Relaxed surfaces of IrCu9Ga2Pt4 (Cmmm)

Miller indices refer to the conventional cell with roughly a = 10.6 Å, b = 10.6 Å, c = 3.7 Å. A slab's termination, or an adsorbate's site, needn't be the most stable one. Unless it was free, the lattice is the bulk crystal's, which may come from another functional.

A (041) slab (36 Cu, 8 Ga, 4 Ir and 16 Pt atoms), relaxed in r2SCAN+rVV10:
64
Lattice="10.4892 0 0 -5.2278 9.0937 0 0 0 20.8658" pbc="T T F"
Ga 3.838 0.753 7.115
Ga 6.522 5.391 7.115
Cu 1.241 0.734 7.2
Pt 6.413 0.788 7.245
Cu -0.12 3.011 7.172
Pt 2.473 3.02 7.208
Cu 5.159 3.084 7.227
Pt 7.774 3.141 7.245
Cu 1.285 5.326 7.215
Cu -1.32 5.36 7.244
Pt 3.876 5.445 7.208
Cu -0.043 7.567 7.244
Cu 2.591 7.697 7.172
Cu 5.243 7.652 7.2
Cu 9.073 0.82 7.251
Ir -2.615 7.582 7.311
Ir 10.457 0.019 9.304
Cu 7.857 0.067 9.342
Cu 9.12 2.248 9.342
Pt -0.023 4.484 9.308
Pt 1.363 6.879 9.308
Ga 1.291 2.234 9.354
Pt 3.916 2.185 9.384
Cu 6.587 2.258 9.405
Cu -2.611 4.55 9.358
Cu 2.646 4.538 9.378
Pt 5.319 4.609 9.384
Cu -1.292 6.817 9.355
Cu -3.874 6.86 9.402
Ga 3.968 6.861 9.354
Cu -2.617 9.034 9.402
Cu 0.016 9.09 9.358
Cu 0.06 1.421 11.524
Cu 2.674 1.492 11.507
Cu 5.306 1.548 11.464
Ga -1.278 3.721 11.512
Cu 6.564 3.722 11.464
Cu 3.982 3.765 11.511
Pt -2.629 5.972 11.482
Cu 0.044 6.044 11.488
Cu 5.301 6.032 11.507
Cu -3.898 8.324 11.461
Ga 1.399 8.348 11.512
Cu 4.059 8.333 11.524
Pt -1.227 8.396 11.482
Ir 7.95 1.469 11.562
Pt 1.327 3.703 11.557
Pt 2.712 6.098 11.557
Pt 1.504 0.7 13.62
Cu 9.334 0.669 13.615
Cu 2.732 3.015 13.622
Ir 5.304 3 13.555
Cu 4.009 5.222 13.622
Pt 5.404 7.441 13.62
Cu -2.47 7.498 13.638
Cu 6.676 0.754 13.666
Cu 0.099 2.885 13.693
Cu 7.935 2.93 13.666
Pt -1.186 5.137 13.658
Cu 1.405 5.256 13.651
Pt 0.216 7.562 13.658
Cu 2.81 7.571 13.693
Ga 4.079 0.735 13.751
Ga 6.657 5.191 13.751

A (041) slab with C added as an adsorbate (1 C, 36 Cu, 8 Ga, 4 Ir and 16 Pt atoms), relaxed in r2SCAN+rVV10 with the first 32 atoms held:
65
Lattice="10.4892 0 0 -5.2278 9.0937 0 0 0 20.8658" pbc="T T F"
Ga 3.838 0.753 5.865
Cu -0.12 3.011 5.922
Ga 6.522 5.391 5.865
Cu 2.591 7.697 5.922
Cu 1.241 0.734 5.95
Pt 6.413 0.788 5.995
Cu 9.073 0.82 6.001
Pt 2.473 3.02 5.958
Cu 5.159 3.084 5.977
Pt 7.774 3.141 5.995
Cu 1.285 5.326 5.965
Cu -1.32 5.36 5.994
Pt 3.876 5.445 5.958
Cu -0.043 7.567 5.994
Cu 5.243 7.652 5.95
Ir -2.615 7.582 6.061
Ir 10.457 0.019 8.054
Cu 7.857 0.067 8.092
Ga 1.291 2.234 8.104
Pt 3.916 2.185 8.134
Cu 9.12 2.248 8.092
Cu -2.611 4.55 8.108
Pt -0.023 4.484 8.058
Cu 2.646 4.538 8.128
Pt 5.319 4.609 8.134
Cu -1.292 6.817 8.105
Pt 1.363 6.879 8.058
Ga 3.968 6.861 8.104
Cu 0.016 9.09 8.108
Cu 6.587 2.258 8.155
Cu -3.874 6.86 8.152
Cu -2.617 9.034 8.152
Cu 5.307 1.547 10.217
Cu 6.566 3.722 10.217
Pt -2.623 5.979 10.213
Cu 0.051 6.039 10.227
Cu -3.9 8.325 10.199
Pt -1.229 8.388 10.213
Cu 0.052 1.421 10.273
Cu 2.694 1.508 10.278
Ir 7.931 1.48 10.335
Ga -1.278 3.725 10.253
Pt 1.34 3.7 10.313
Cu 3.993 3.759 10.255
Cu 5.297 6.007 10.278
Pt 2.722 6.088 10.313
Ga 1.395 8.345 10.253
Cu 4.056 8.34 10.273
Pt 1.496 0.691 12.366
Cu 9.332 0.669 12.38
Cu 0.073 2.872 12.438
Ir 5.379 2.957 12.41
Pt -1.174 5.134 12.401
Cu 1.387 5.266 12.411
Cu -2.463 7.494 12.385
Pt 5.407 7.452 12.366
Pt 0.225 7.553 12.401
Cu 2.808 7.599 12.438
Ga 4.064 0.634 12.453
Cu 6.714 0.714 12.468
Cu 7.989 2.916 12.468
Cu 2.608 3.022 12.47
Cu 3.941 5.326 12.47
Ga 6.737 5.255 12.453
C 4.12 3.684 13.423

A (041) slab with C added as an adsorbate (1 C, 36 Cu, 8 Ga, 4 Ir and 16 Pt atoms), relaxed in r2SCAN+rVV10 with the first 32 atoms held:
65
Lattice="10.4892 0 0 -5.2278 9.0937 0 0 0 20.8658" pbc="T T F"
Ga 3.838 0.753 5.865
Cu -0.12 3.011 5.922
Ga 6.522 5.391 5.865
Cu 2.591 7.697 5.922
Cu 1.241 0.734 5.95
Pt 6.413 0.788 5.995
Cu 9.073 0.82 6.001
Pt 2.473 3.02 5.958
Cu 5.159 3.084 5.977
Pt 7.774 3.141 5.995
Cu 1.285 5.326 5.965
Cu -1.32 5.36 5.994
Pt 3.876 5.445 5.958
Cu -0.043 7.567 5.994
Cu 5.243 7.652 5.95
Ir -2.615 7.582 6.061
Ir 10.457 0.019 8.054
Cu 7.857 0.067 8.092
Ga 1.291 2.234 8.104
Pt 3.916 2.185 8.134
Cu 9.12 2.248 8.092
Cu -2.611 4.55 8.108
Pt -0.023 4.484 8.058
Cu 2.646 4.538 8.128
Pt 5.319 4.609 8.134
Cu -1.292 6.817 8.105
Pt 1.363 6.879 8.058
Ga 3.968 6.861 8.104
Cu 0.016 9.09 8.108
Cu 6.587 2.258 8.155
Cu -3.874 6.86 8.152
Cu -2.617 9.034 8.152
Cu 2.671 1.49 10.249
Cu 5.304 1.563 10.235
Cu 6.55 3.716 10.235
Cu 3.975 3.769 10.241
Pt -2.615 5.971 10.22
Cu 0.054 6.038 10.232
Cu 5.301 6.036 10.249
Cu -3.897 8.324 10.202
Pt -1.218 8.385 10.22
Cu 0.052 1.422 10.274
Ir 7.936 1.477 10.326
Ga -1.283 3.711 10.271
Pt 1.332 3.702 10.31
Pt 2.716 6.094 10.31
Cu 4.054 8.34 10.274
Ga 1.405 8.356 10.271
Cu 9.382 0.641 12.375
Pt 1.506 0.693 12.365
Ga 4.032 0.661 12.436
Cu 2.761 3.005 12.363
Ir 5.358 2.969 12.426
Pt -1.176 5.118 12.405
Cu 1.421 5.247 12.404
Cu 4.032 5.202 12.363
Ga 6.697 5.269 12.436
Pt 5.412 7.442 12.365
Cu -2.454 7.489 12.39
Pt 0.239 7.562 12.405
Cu 0.14 2.882 12.459
Cu 2.832 7.536 12.459
Cu 6.817 0.669 12.59
Cu 8.079 2.85 12.59
C 6.503 2.306 13.605

A (041) slab (36 Cu, 8 Ga, 4 Ir and 16 Pt atoms), relaxed in HSE06+D4 with the first 32 atoms held:
64
Lattice="10.4892 0 0 -5.2278 9.0937 0 0 0 20.8658" pbc="T T F"
Ga 3.838 0.753 5.865
Cu -0.12 3.011 5.922
Ga 6.522 5.391 5.865
Cu 2.591 7.697 5.922
Cu 1.241 0.734 5.95
Pt 6.413 0.788 5.995
Cu 9.073 0.82 6.001
Pt 2.473 3.02 5.958
Cu 5.159 3.084 5.977
Pt 7.774 3.141 5.995
Cu 1.285 5.326 5.965
Cu -1.32 5.36 5.994
Pt 3.876 5.445 5.958
Cu -0.043 7.567 5.994
Cu 5.243 7.652 5.95
Ir -2.615 7.582 6.061
Ir 10.457 0.019 8.054
Cu 7.857 0.067 8.092
Ga 1.291 2.234 8.104
Pt 3.916 2.185 8.134
Cu 9.12 2.248 8.092
Cu -2.611 4.55 8.108
Pt -0.023 4.484 8.058
Cu 2.646 4.538 8.128
Pt 5.319 4.609 8.134
Cu -1.292 6.817 8.105
Pt 1.363 6.879 8.058
Ga 3.968 6.861 8.104
Cu 0.016 9.09 8.108
Cu 6.587 2.258 8.155
Cu -3.874 6.86 8.152
Cu -2.617 9.034 8.152
Cu 2.669 1.503 10.246
Cu 5.316 1.541 10.194
Ga -1.285 3.723 10.24
Cu 6.575 3.717 10.194
Cu 3.964 3.775 10.245
Pt -2.637 5.977 10.23
Cu 5.289 6.031 10.246
Cu 0.031 6.051 10.215
Cu -3.903 8.327 10.212
Pt -1.234 8.4 10.23
Ga 1.393 8.352 10.24
Cu 0.054 1.429 10.262
Ir 7.95 1.469 10.321
Pt 1.305 3.711 10.306
Pt 2.695 6.112 10.306
Cu 4.049 8.335 10.262
Ir 5.301 3.002 12.274
Pt 1.523 0.694 12.369
Ga 4.081 0.736 12.445
Cu 9.346 0.661 12.385
Cu 6.67 0.756 12.432
Cu 7.93 2.935 12.432
Cu 2.729 3.016 12.389
Pt -1.198 5.135 12.383
Cu 4.007 5.224 12.389
Ga 6.657 5.189 12.445
Cu 1.4 5.259 12.41
Pt 5.419 7.427 12.369
Cu -2.463 7.494 12.405
Pt 0.213 7.573 12.383
Cu 0.104 2.883 12.467
Cu 2.814 7.567 12.467

A (041) slab with C added as an adsorbate (1 C, 36 Cu, 8 Ga, 4 Ir and 16 Pt atoms), relaxed in HSE06+D4 with the first 32 atoms held:
65
Lattice="10.4892 0 0 -5.2278 9.0937 0 0 0 20.8658" pbc="T T F"
Ga 3.838 0.753 5.865
Cu -0.12 3.011 5.922
Ga 6.522 5.391 5.865
Cu 2.591 7.697 5.922
Cu 1.241 0.734 5.95
Pt 6.413 0.788 5.995
Cu 9.073 0.82 6.001
Pt 2.473 3.02 5.958
Cu 5.159 3.084 5.977
Pt 7.774 3.141 5.995
Cu 1.285 5.326 5.965
Cu -1.32 5.36 5.994
Pt 3.876 5.445 5.958
Cu -0.043 7.567 5.994
Cu 5.243 7.652 5.95
Ir -2.615 7.582 6.061
Ir 10.457 0.019 8.054
Cu 7.857 0.067 8.092
Ga 1.291 2.234 8.104
Pt 3.916 2.185 8.134
Cu 9.12 2.248 8.092
Cu -2.611 4.55 8.108
Pt -0.023 4.484 8.058
Cu 2.646 4.538 8.128
Pt 5.319 4.609 8.134
Cu -1.292 6.817 8.105
Pt 1.363 6.879 8.058
Ga 3.968 6.861 8.104
Cu 0.016 9.09 8.108
Cu 6.587 2.258 8.155
Cu -3.874 6.86 8.152
Cu -2.617 9.034 8.152
Cu 2.66 1.493 10.234
Cu 5.307 1.559 10.218
Cu 6.555 3.716 10.218
Cu 3.952 3.782 10.222
Pt -2.62 5.971 10.214
Cu 0.047 6.042 10.209
Cu 5.293 6.044 10.234
Cu -3.904 8.328 10.192
Pt -1.221 8.389 10.214
Cu 0.038 1.434 10.256
Ir 7.928 1.482 10.335
Ga -1.289 3.715 10.252
Pt 1.316 3.706 10.305
Pt 2.704 6.105 10.305
Cu 4.037 8.346 10.256
Ga 1.399 8.359 10.252
Cu 9.371 0.647 12.388
Pt 1.505 0.691 12.359
Ga 4.025 0.669 12.383
Cu 2.757 3.001 12.377
Ir 5.354 2.971 12.413
Pt -1.188 5.13 12.381
Cu 4.034 5.208 12.377
Cu 1.414 5.251 12.408
Ga 6.688 5.271 12.383
Pt 5.412 7.444 12.359
Cu -2.459 7.492 12.394
Pt 0.222 7.567 12.381
Cu 0.126 2.883 12.465
Cu 2.825 7.547 12.465
Cu 6.768 0.691 12.571
Cu 8.035 2.882 12.571
C 6.427 2.351 13.631

A (041) slab with C added as an adsorbate (1 C, 36 Cu, 8 Ga, 4 Ir and 16 Pt atoms), relaxed in HSE06+D4 with the first 32 atoms held:
65
Lattice="10.4892 0 0 -5.2278 9.0937 0 0 0 20.8658" pbc="T T F"
Ga 3.838 0.753 5.865
Cu -0.12 3.011 5.922
Ga 6.522 5.391 5.865
Cu 2.591 7.697 5.922
Cu 1.241 0.734 5.95
Pt 6.413 0.788 5.995
Cu 9.073 0.82 6.001
Pt 2.473 3.02 5.958
Cu 5.159 3.084 5.977
Pt 7.774 3.141 5.995
Cu 1.285 5.326 5.965
Cu -1.32 5.36 5.994
Pt 3.876 5.445 5.958
Cu -0.043 7.567 5.994
Cu 5.243 7.652 5.95
Ir -2.615 7.582 6.061
Ir 10.457 0.019 8.054
Cu 7.857 0.067 8.092
Ga 1.291 2.234 8.104
Pt 3.916 2.185 8.134
Cu 9.12 2.248 8.092
Cu -2.611 4.55 8.108
Pt -0.023 4.484 8.058
Cu 2.646 4.538 8.128
Pt 5.319 4.609 8.134
Cu -1.292 6.817 8.105
Pt 1.363 6.879 8.058
Ga 3.968 6.861 8.104
Cu 0.016 9.09 8.108
Cu 6.587 2.258 8.155
Cu -3.874 6.86 8.152
Cu -2.617 9.034 8.152
Cu 5.316 1.55 10.208
Ga -1.291 3.732 10.236
Cu 6.567 3.713 10.208
Pt -2.634 5.978 10.209
Cu 0.043 6.044 10.199
Cu -3.908 8.33 10.19
Pt -1.234 8.398 10.209
Ga 1.382 8.352 10.236
Cu 0.044 1.433 10.258
Cu 2.68 1.513 10.257
Ir 7.936 1.477 10.334
Pt 1.318 3.706 10.308
Cu 3.977 3.768 10.255
Cu 5.285 6.016 10.257
Pt 2.706 6.104 10.308
Cu 4.041 8.341 10.258
Pt 1.502 0.691 12.356
Ga 4.058 0.652 12.397
Cu 9.333 0.669 12.393
Ir 5.369 2.963 12.444
Pt -1.184 5.148 12.369
Cu 1.385 5.268 12.424
Ga 6.718 5.251 12.397
Pt 5.411 7.447 12.356
Cu -2.464 7.494 12.397
Pt 0.209 7.554 12.369
Cu 6.69 0.719 12.468
Cu 0.078 2.877 12.451
Cu 7.973 2.935 12.468
Cu 2.624 3.029 12.457
Cu 3.943 5.308 12.457
Cu 2.806 7.592 12.451
C 4.147 3.669 13.46
